Relaxed surfaces of SMg5Se4 (R-3m)

Miller indices refer to the conventional cell with roughly a = 3.8 Å, c = 46.7 Å. A slab's termination, or an adsorbate's site, needn't be the most stable one. Unless it was free, the lattice is the bulk crystal's, which may come from another functional.

A (1 0 -1 10) slab (30 Mg, 6 S and 24 Se atoms), relaxed in r2SCAN+rVV10 with the first 20 atoms held:
60
Lattice="3.82 0 0 0 19.0997 0 0 0 27.9314" pbc="T T F"
Mg 0 3.782 12.642
Se 1.91 5.711 12.628
Mg 0 7.64 12.615
Se 1.91 9.569 12.602
Mg 0 11.497 12.589
Se 1.91 13.425 12.576
Mg 0 15.355 12.562
S 1.91 17.19 12.615
Se 1.91 1.854 12.654
Mg 0 19.025 12.668
S 0 0 15.316
Mg 1.91 5.692 15.343
Se 0 7.621 15.33
Mg 1.91 9.55 15.316
Se 0 11.479 15.303
Mg 1.91 13.407 15.29
Se 0 15.335 15.277
Mg 1.91 17.265 15.263
Mg 1.91 1.835 15.369
Se 0 3.764 15.356
Se 1.91 1.872 7.092
Se 1.91 5.736 7.062
Se 1.91 9.623 7.053
Se 1.91 17.125 7.137
Mg 0 3.803 7.313
Mg 0 7.678 7.29
Mg 0 11.572 7.348
S 1.91 13.415 7.274
Mg 0 15.221 7.443
Mg 0 19.048 7.35
Mg 1.91 5.725 9.819
Mg 1.91 9.583 9.812
Mg 1.91 1.872 9.851
Se 0 3.799 9.932
Se 0 7.651 9.907
Se 0 11.502 9.928
Mg 1.91 13.454 9.863
Mg 1.91 17.123 9.906
S 0 15.303 9.964
Se 0 19.051 9.965
Mg 0 0.067 18.026
S 1.91 1.886 17.968
Se 1.91 5.688 18.003
Se 1.91 9.538 18.025
Se 1.91 13.39 17.999
Se 1.91 17.238 17.966
Mg 0 3.735 18.068
Mg 0 7.607 18.119
Mg 0 11.465 18.112
Mg 0 15.318 18.08
Mg 1.91 1.968 20.488
Mg 1.91 5.617 20.584
Mg 1.91 9.511 20.641
Mg 1.91 13.386 20.618
Mg 1.91 17.242 20.581
S 0 3.775 20.657
Se 0 0.064 20.795
Se 0 15.318 20.839
Se 0 7.567 20.879
Se 0 11.454 20.87
